Relaxed point defects in MgSiO3 (P21/c)

Each is one defect in a periodic cell, named by the atoms that it adds and removes. Nearby atoms may have rearranged, and its site needn't be the most stable one. Unless it was free, the lattice is the bulk crystal's, which may come from another functional.

One interstitial He atom (HeMg8O24Si8), relaxed in r2SCAN with the lattice free:
41
Lattice="1.1866 -0.0131 -5.0515 -0.0152 -8.8918 -0.0263 -8.1736 -0.0294 -5.0488" pbc="T T T"
O -6.185 -7.161 -9.362
O -6.047 -4.61 -8.884
O -6.114 -1.438 -8.848
Si -6.887 -5.904 -8.495
Mg -5.251 -8.809 -7.798
Mg -5.234 -3.098 -7.76
O -3.937 -6.95 -7.537
O -6.79 -6.175 -6.839
O -4.366 -1.448 -6.657
O -4.312 -4.456 -6.593
O -6.624 -8.729 -6.353
Si -3.638 -5.87 -6.322
O -6.734 -3.028 -6.337
Si -2.78 -1.501 -6.339
O -2.061 -0.084 -6.126
Si -7.463 -7.434 -5.958
O -2.054 -5.9 -6.002
Mg -5.871 -4.552 -5.285
Mg -5.798 -1.361 -5.215
O -2.517 -2.558 -5.089
O -4.537 -6.396 -5.023
Mg -1.212 -7.523 -4.927
Mg -1.191 -4.359 -4.895
O -4.993 -3.044 -4.162
Si 0.481 -1.423 -4.168
O -4.901 -8.871 -4.059
He -2.627 -0.65 -3.985
Si -4.226 -7.45 -3.787
O -0.29 -5.858 -3.817
Si -3.421 -3.123 -3.806
O -0.336 -0.111 -3.776
O -2.743 -4.541 -3.598
O -2.641 -7.412 -3.464
O -0.235 -2.665 -3.296
O -3.123 -2.168 -2.515
Mg -1.788 -5.799 -2.389
Mg -1.672 -0.048 -2.294
Si -0.14 -2.967 -1.65
O -0.872 -7.429 -1.274
O -1.001 -4.255 -1.278
O -0.808 -1.697 -0.769
